Relaxed structures from a DFT study of the gas-phase protolysis TaF5 + HN(CH3)2 → Ta(N(CH3)2)F4 + HF

They can include metastable forms and fragments. Learned potentials proposed many of the starting structures.

The reactants' complex (2 C, 5 F, 7 H, 1 N and 1 Ta atoms, singlet), relaxed in ωB97X-D3(BJ):
16
pbc="F F F"
Ta 1.619 -0.749 0.077
F 3.36 -1.414 0.096
F 2.007 1.041 0.537
F 1.557 -0.215 -1.733
F 1.206 -1.097 1.894
F 0.737 -2.357 -0.404
C -1.24 0.035 -1.179
H -0.787 0.861 -1.741
H -1.077 -0.897 -1.734
H -2.321 0.218 -1.066
N -0.587 -0.061 0.144
H -0.998 -0.854 0.633
C -0.83 1.144 0.966
H -0.366 1.013 1.952
H -1.911 1.322 1.084
H -0.369 2.01 0.475
